Relaxed structures: amorphous Fe60Co20B14Si6

A learned potential made each cell by melting and quenching, and DFT then relaxed it at 0 K.

A cell of the glass, with its volume free (14 B, 20 Co, 60 Fe and 6 Si atoms), relaxed in r2SCAN:
100
Lattice="10.2591 0 0 0 10.2591 0 0 0 10.2591" pbc="T T T"
Si 3.283 3.986 0.011
Fe 2.216 1.934 0.212
B 5.537 0.626 0.256
Fe 7.063 9.444 0.345
Fe 0.988 9.995 0.507
Co 9.719 5.723 0.621
Si 10.026 1.833 0.671
Fe 6.776 5.871 0.944
Fe 3.543 0.079 0.975
Fe 8.497 3.794 0.99
Fe 7.259 1.73 1.066
Fe 1.945 5.87 1.149
Fe 4.705 2.26 1.154
Fe 5.01 8.338 1.233
B 6.337 3.755 1.801
Co 4.515 4.686 1.835
Fe 0.725 3.77 2.002
Fe 8.812 10.202 1.997
Fe 10.098 7.657 2.059
Fe 2.136 8.446 2.068
Fe 7.651 7.947 2.183
Fe 5.789 0.166 2.425
Fe 1.465 1.03 2.514
Fe 3.839 6.767 2.534
B 0.268 5.705 2.633
B 0.401 9.56 2.559
Co 9.422 2.221 2.803
Fe 2.854 3.092 2.78
Fe 8.468 5.743 2.761
B 3.827 1.153 2.894
Co 7.667 3.633 3.259
Fe 5.3 2.741 3.383
Fe 6.143 5.524 3.439
Si 5.67 8.064 3.437
Co 3.814 9.424 3.543
B 9.405 8.812 3.627
Fe 7.34 1.373 3.672
Fe 1.981 5.739 3.776
B 0.878 2.46 3.995
B 2.722 7.779 4.043
Co 10.118 4.259 4.226
Fe 7.438 9.44 4.157
Si 4.138 4.68 4.311
Co 1.232 9.081 4.274
Fe 9.894 0.517 4.479
Fe 9.857 6.813 4.497
Fe 2.432 1.132 4.652
Fe 4.962 0.908 4.938
Co 7.257 7.135 4.872
Co 4.336 6.988 4.985
Co 2.238 3.585 5.092
Si 8.76 2.48 5.163
Fe 7.992 4.934 5.203
Co 6.51 3.008 5.409
Co 1.822 7.174 5.72
Fe 9.082 8.776 5.747
Co 5.602 8.871 5.688
Fe 3.163 9.192 5.909
Co 7.146 0.577 6.048
Co 5.687 5.307 6.138
Co 0.557 2.32 6.228
Fe 4.312 3.06 6.325
Fe 0.639 5.076 6.297
Fe 3.159 5.45 6.43
B 10.248 7.093 6.628
B 6.195 7.204 6.608
Fe 0.972 10.016 6.604
Co 2.783 1.369 6.91
B 5.86 1.853 6.988
Co 8.871 3.824 7.021
Fe 8.259 6.48 7.036
Fe 4.841 0.114 7.263
Fe 9.045 0.69 7.274
Co 6.628 3.553 7.734
Fe 4.21 7.535 7.667
Fe 1.613 7.91 7.834
B 0.303 3.549 7.926
Co 2.316 3.537 7.921
Fe 7.003 8.814 7.86
Fe 9.472 8.38 8.018
Fe 4.484 4.621 8.244
Fe 10.234 5.786 8.483
Fe 6.27 6.237 8.464
Fe 0.695 1.496 8.652
B 0.612 9.639 8.712
Fe 2.694 10.084 8.703
Fe 6.78 1.022 8.754
Fe 2.38 5.862 8.927
Fe 4.397 1.938 8.989
Fe 8.661 2.59 9.093
Si 8.105 4.973 9.143
Fe 4.929 9.325 9.308
Fe 9.005 -0.001 9.629
Fe 8.288 7.394 9.791
Fe 0.749 3.85 9.886
B 6.19 7.663 9.936
Fe 6.075 3.825 9.987
Fe 0.531 7.787 10.024
Fe 2.892 8.032 10.104
Fe 4.526 6.221 10.182

A cell of the glass, with its volume free (14 B, 20 Co, 60 Fe and 6 Si atoms), relaxed in r2SCAN:
100
Lattice="10.267 0 0 0 10.267 0 0 0 10.267" pbc="T T T"
Co 1.716 1.957 0.21
Fe 5.025 7.678 0.191
Fe 3.27 4.111 0.27
Fe 1.748 9.781 0.404
Si 6.313 1.535 0.57
Fe 4.736 9.962 0.902
Fe 0.728 7.104 1.005
Fe 9.466 8.981 1.03
Si 9.922 2.69 1.106
Fe 5.612 3.71 1.203
Fe 7.124 7.818 1.253
Fe 3.883 1.922 1.378
Fe 2.95 8.133 1.508
Fe 7.319 5.41 1.611
Fe 8.415 0.958 1.909
Fe 2.223 5.522 1.907
Fe 4.663 6.052 1.924
Fe 9.964 4.797 2.027
Co 0.471 0.735 2.275
Co 7.825 3.214 2.347
B 3.8 4.068 2.281
Fe 1.738 3.15 2.352
Si 9.062 6.959 2.438
Si 6.627 9.858 2.507
Fe 2.737 0.276 2.693
Fe 4.892 8.405 2.702
Co 5.94 1.87 2.884
Fe 1.068 8.663 2.957
B 3.009 7.031 3.283
Fe 8.786 9.106 3.4
Fe 5.781 4.533 3.454
Fe 6.838 6.867 3.478
Fe 0.841 6.316 3.734
Fe 9.631 2.543 3.825
Fe 3.821 2.682 3.85
B 3.22 8.729 3.862
Fe 3.261 5.104 4.062
Fe 8.618 5.072 4.089
Fe 4.754 0.136 4.158
Fe 7.553 0.856 4.343
Si 1.778 1.759 4.365
Fe 4.748 7.003 4.52
Co 0.958 4.081 4.606
Fe 10.15 0.29 4.672
Co 6.528 8.846 4.687
B 0.252 8.287 4.837
Fe 7.208 3.21 4.877
Fe 8.597 7.3 5.028
Co 2.121 9.834 5.232
B 4.974 4.029 5.295
Fe 2.322 7.452 5.311
Fe 5.342 1.977 5.618
Co 6.608 5.422 5.655
B 2.099 5.404 5.762
Fe 3.119 3.364 6.033
Fe 0.141 6.212 6.005
Fe 4.278 8.839 6.084
Fe 8.489 9.37 6.075
Fe 9.293 3.899 6.217
Fe 4.142 5.698 6.288
Co 0.87 2.087 6.422
Fe 8.451 1.703 6.494
B 8.434 5.886 6.462
Fe 6.349 0.102 6.57
B 10.082 0.416 6.724
Fe 3.471 0.924 6.703
Fe 6.45 7.586 6.696
Co 0.467 8.738 6.748
Fe 5.948 3.586 7.341
Fe 1.322 4.324 7.315
Fe 1.794 6.682 7.633
B 5.613 5.782 7.681
B 5.203 1.43 7.76
Fe 8.945 7.485 7.834
B 8.106 3.35 7.944
Co 2.649 8.947 7.899
B 7.317 9.063 7.962
Co 7.451 5.321 8.086
Co 9.677 5.122 8.242
Co 4.345 7.262 8.199
Fe 1.23 0.539 8.278
Co 3.617 4.822 8.346
Fe 9.038 10.072 8.33
Si 2.523 2.681 8.412
Fe 5.282 9.485 8.514
Fe 7.16 1.561 8.617
Fe 10.012 2.678 8.678
Co 6.891 7.425 9.141
Co 0.477 8.418 9.173
Fe 3.651 0.79 9.279
Co 4.954 2.794 9.327
B 0.581 6.361 9.321
B 3.52 8.89 9.75
Fe 5.548 5.362 9.764
Fe 2.736 6.629 9.852
Fe 7.895 3.648 10.047
Fe 7.245 9.752 10.075
Co 9.775 0.744 10.176
Co 0.853 4.499 10.191
Fe 8.852 6.392 10.225

A cell of the glass, with its volume free (14 B, 20 Co, 60 Fe and 6 Si atoms), relaxed in r2SCAN:
100
Lattice="10.2475 0 0 0 10.2475 0 0 0 10.2475" pbc="T T T"
Co 8.225 4.952 0.238
B 1.465 9.344 0.294
Fe 9.477 9.104 0.431
Si 4.854 8.286 0.633
Co 8.159 2.646 0.652
Si 6.153 1.624 0.81
Fe 10.181 3.876 0.978
Co 1.717 5.427 1.011
Fe 2.616 7.562 1.128
Fe 5.981 4.135 1.492
Fe 8.258 0.471 1.632
B 7.277 5.971 1.591
Fe 9.73 6.538 1.553
Fe 3.011 9.999 1.622
Fe 1.876 2.463 1.657
B 0.812 8.44 1.658
Fe 0.582 0.367 1.871
Si 3.535 4.158 1.91
Fe 7.306 8.016 1.868
Fe 4.886 6.302 2.103
Fe 4.29 1.843 2.213
Co 5.729 9.99 2.423
Fe 8.463 4.457 2.584
Fe 6.961 2.397 2.815
Fe 9.569 2.328 2.986
Fe 9.437 8.693 2.988
Fe 1.059 4.342 3.233
Fe 1.226 6.981 3.16
Fe 3.794 8.289 3.162
B 5.787 7.888 3.331
Co 3.08 5.681 3.605
Fe 6.772 5.872 3.567
Co 5.15 4.097 3.74
Fe 1.545 9.301 3.692
Fe 7.671 0.411 3.92
Co 1.361 1.477 3.863
Co 3.109 3.064 4.014
B 9.915 0.256 4.06
Co 3.5 0.379 4.116
Fe 9.178 6.144 4.213
Co 5.51 1.549 4.325
Fe 7.545 8.015 4.396
B 9.593 4.045 4.488
Fe 7.52 3.757 4.757
Fe 4.963 6.645 4.864
Fe 5.346 9.3 4.907
Si 2.654 7.49 5.14
Fe 0.15 8.167 5.256
Fe 9.183 2.022 5.384
Fe 0.971 5.801 5.434
Fe 1.025 3.245 5.511
B 5.734 4.803 5.571
Co 8.699 9.731 5.717
Fe 3.334 4.817 5.803
Fe 0.82 0.363 6.046
B 4.725 0.762 6.03
Fe 2.844 1.77 5.974
Fe 4.98 2.941 6.122
Fe 7.182 6.115 6.08
Fe 3.321 9.554 6.333
Fe 6.805 0.952 6.395
Fe 9.254 4.75 6.503
Si 6.89 8.551 6.481
Fe 4.257 7.472 6.971
Fe 7.161 3.426 7.1
Co 9.112 7.272 7.196
Fe 1.517 8.225 7.221
B 9.901 9.2 7.166
Co 1.175 4.422 7.483
B 0.65 6.377 7.513
Fe 9.043 1.178 7.648
Fe 5.194 5.242 7.724
B 2.224 0.244 7.765
Co 1.16 2.067 7.817
Fe 3.298 3.579 7.908
Fe 4.102 1.209 7.982
Fe 5.353 9.461 8.027
B 5.261 2.959 8.151
Co 6.51 7.377 8.248
Si 7.773 5.452 8.297
Co 8.187 9.325 8.293
Fe 2.587 6.182 8.453
Fe 9.214 3.315 8.685
Fe 6.669 1.377 8.773
Fe 0.504 9.987 8.783
B 4.536 7.086 9.006
Co 3.06 8.906 9.057
Fe 10.17 5.463 9.219
Fe 6.511 3.778 9.458
Fe 0.8 7.556 9.618
B 8.52 0.558 9.683
Fe 1.743 3.626 9.7
Fe 8.311 7.268 9.834
Fe 2.392 1.053 9.864
Fe 4.05 5.123 10.019
Co 4.281 2.72 10.071
Co 4.662 0.222 10.202
Fe 10.229 1.651 10.204
Co 6.063 6.27 10.22
Fe 6.857 9.494 10.232

A cell of the glass, with its volume free (14 B, 20 Co, 60 Fe and 6 Si atoms), relaxed in r2SCAN:
100
Lattice="10.2564 0 0 0 10.2564 0 0 0 10.2564" pbc="T T T"
B 9.023 8.372 0.027
Fe 5.009 0.99 0.289
Co 7.81 3.809 0.26
Fe 10.22 4.714 0.3
Co 0.149 9.938 0.277
Fe 4.867 8.865 0.441
Co 2.657 0.416 0.511
Fe 1.041 2.305 0.596
Fe 0.426 7.46 0.694
Fe 8.362 6.381 0.903
Co 5.476 6.552 0.876
Fe 7.757 10.055 0.866
B 9.313 2.784 1.164
Fe 3.271 2.681 1.443
Fe 2.355 6.325 1.416
B 1.715 4.264 1.579
Fe 5.766 2.542 1.911
B 8.801 4.339 1.957
Fe 6.766 5.031 2.037
Fe 1.611 9.221 1.983
Co 9.868 0.952 2.087
Fe 6.803 7.987 2.113
Si 5.918 10.18 2.234
Fe 4.195 4.892 2.258
Fe 9.291 8.344 2.332
Fe 4.019 7.936 2.422
Fe 3.801 0.513 2.555
Fe 10.188 5.762 2.597
Co 8.002 2.634 2.801
Fe 0.28 3.337 2.88
B 8.095 6.613 3.149
Fe 7.987 0.286 3.267
Fe 1.64 1.192 3.281
Co 1.312 7.422 3.416
Co 2.053 4.866 3.518
Si 3.919 2.769 3.665
Fe 5.868 6.473 3.9
Fe 5.984 3.859 3.958
Co 8.29 4.766 4.042
Fe 5.983 1.386 4.147
Si 2.658 9.218 4.127
Co 5.302 9.115 4.181
Fe 7.843 8.345 4.27
Fe 10.226 9.522 4.255
Co 3.344 6.989 4.426
Fe 9.722 1.73 4.712
Fe 9.764 6.756 4.773
Co 3.674 0.876 4.893
Fe 3.973 4.75 5.023
Fe 1.99 2.882 5.143
B 7.706 6.489 5.076
Fe 7.762 3.034 5.545
Fe 10.205 4.234 5.516
Fe 7.738 0.051 5.563
Fe 1.57 0.395 5.766
Fe 1.764 5.729 5.765
Co 1.205 8.233 5.936
Fe 5.011 2.828 6.044
Fe 6.342 7.947 6.006
Fe 6.302 5.17 6.067
Co 5.491 0.359 6.253
Si 4.443 6.638 6.331
Fe 3.767 8.967 6.258
Fe 8.873 8.066 6.58
Fe 8.48 5.513 6.824
Fe 9.805 0.052 6.865
Co 0.441 2.303 6.978
Fe 3.212 1.455 7.131
B 0.241 6.62 7.068
B 8.946 3.494 7.312
Fe 2.595 3.888 7.284
Co 7.976 1.536 7.36
B 2.127 9.378 7.523
Fe 2.566 7.233 7.592
Co 6.889 9.431 7.668
Co 4.604 5.026 7.927
B 7.366 7.376 7.877
B 4.545 3.088 8.041
Fe 6.839 3.602 8.021
Fe 0.357 4.592 8.021
Co 5.602 1.453 8.262
Fe 5.215 7.712 8.357
Fe 0.417 8.461 8.41
Fe 4.043 9.895 8.517
Fe 1.32 0.639 8.701
B 1.346 2.832 8.755
B 8.654 4.562 8.832
Fe 9.149 6.691 8.858
Fe 8.682 10.055 8.96
Fe 6.715 5.728 9.094
Fe 9.484 2.403 9.197
Fe 3.265 2.154 9.336
Si 1.33 6.29 9.262
B 6.162 9.89 9.422
Fe 3.765 6.279 9.673
Co 7.107 8.074 9.799
Fe 2.438 8.508 9.783
Si 7.187 1.779 9.864
Fe 2.431 4.297 9.901
Fe 5.139 3.806 10.098
